Relaxed structures: In0.5Ga0.5P/In0.0625Al0.125Ga0.8125P on GaAs(001)

Each layer is strained to the substrate's lattice, and an alloy is one quasirandom cell.

A superlattice of the two layers (Al2Ga32In14P48), relaxed in r2SCAN:
96
Lattice="7.9917 0 0 0 7.9917 0 0 0 32.8811" pbc="T T T"
Ga 7.971 4.016 0.649
Ga 4.008 4.011 0.695
Ga 4.015 7.972 0.679
In 7.971 7.979 0.706
P 1.985 3.999 1.936
P 5.996 4.078 2.016
P 2.116 0.004 2.052
P 5.874 7.9 2.133
In 2.041 2.041 3.523
In 5.958 2.031 3.521
Ga 5.953 5.95 3.478
In 2.03 5.957 3.519
P 7.869 5.991 4.849
P 0.003 1.992 4.985
P 4.113 5.883 4.971
P 4.001 2.111 5.107
In 7.955 4.034 6.443
In 7.946 7.945 6.445
In 4.034 7.954 6.446
Ga 4.04 4.039 6.452
P 2.107 4.107 7.806
P 5.889 4.001 7.924
P 1.993 7.88 7.919
P 5.991 0.006 8.037
In 2.031 2.031 9.272
Ga 5.955 2.036 9.291
Ga 2.036 5.957 9.262
Ga 5.963 5.966 9.275
P 0.002 5.885 10.524
P 7.882 2.112 10.637
P 4.001 5.996 10.631
P 4.102 1.989 10.745
Ga 4.026 4.03 11.978
Ga 7.949 4.039 11.991
Ga 4.039 7.949 12.02
In 7.957 7.956 11.984
P 2.007 4.003 13.222
P 2.095 0 13.342
P 5.968 4.109 13.352
P 5.905 7.872 13.472
In 2.044 2.043 14.807
In 5.954 2.033 14.813
Ga 5.947 5.948 14.85
In 2.034 5.954 14.816
P 7.898 5.886 16.191
P 0.004 2.104 16.271
P 4.08 5.972 16.323
P 3.998 2.008 16.403
Ga 7.974 4.013 17.639
In 7.977 7.971 17.618
Ga 4.012 4.008 17.679
Ga 4.014 7.973 17.662
P 1.991 4.017 18.964
P 6.001 3.999 19
P 2.084 7.973 19.027
P 5.91 7.988 19.063
Ga 2.01 2.011 20.292
Ga 5.983 2.011 20.328
Ga 2.011 5.98 20.324
Ga 5.983 5.98 20.335
P 0.008 1.996 21.618
P 3.989 2.01 21.633
P 0.005 5.995 21.63
P 3.993 5.982 21.645
Al 0.003 0.001 22.94
Ga 3.993 0.001 22.943
Ga 0.004 3.995 22.936
Ga 3.994 3.995 22.938
P 2.012 3.995 24.241
P 5.981 3.994 24.24
P 1.997 0 24.258
P 5.996 0.001 24.258
Ga 2.014 2.01 25.56
Al 5.98 2.01 25.559
Ga 2.013 5.981 25.56
Ga 5.981 5.981 25.559
P 0.001 2.091 26.823
P 0.003 5.906 26.833
P 3.995 1.99 26.894
P 3.994 6.002 26.9
In 0.005 0.006 28.245
Ga 3.992 0.004 28.244
Ga 0.004 3.995 28.222
Ga 3.993 3.994 28.197
P 2.019 3.991 29.536
P 5.975 3.994 29.52
P 5.896 0.004 29.641
P 2.096 0.009 29.657
Ga 2.036 2.036 30.923
Ga 5.958 2.034 30.888
Ga 2.034 5.961 30.887
Ga 5.958 5.959 30.878
P 7.988 5.911 32.127
P 7.973 2.085 32.161
P 4 5.973 32.236
P 4.019 2.017 32.272
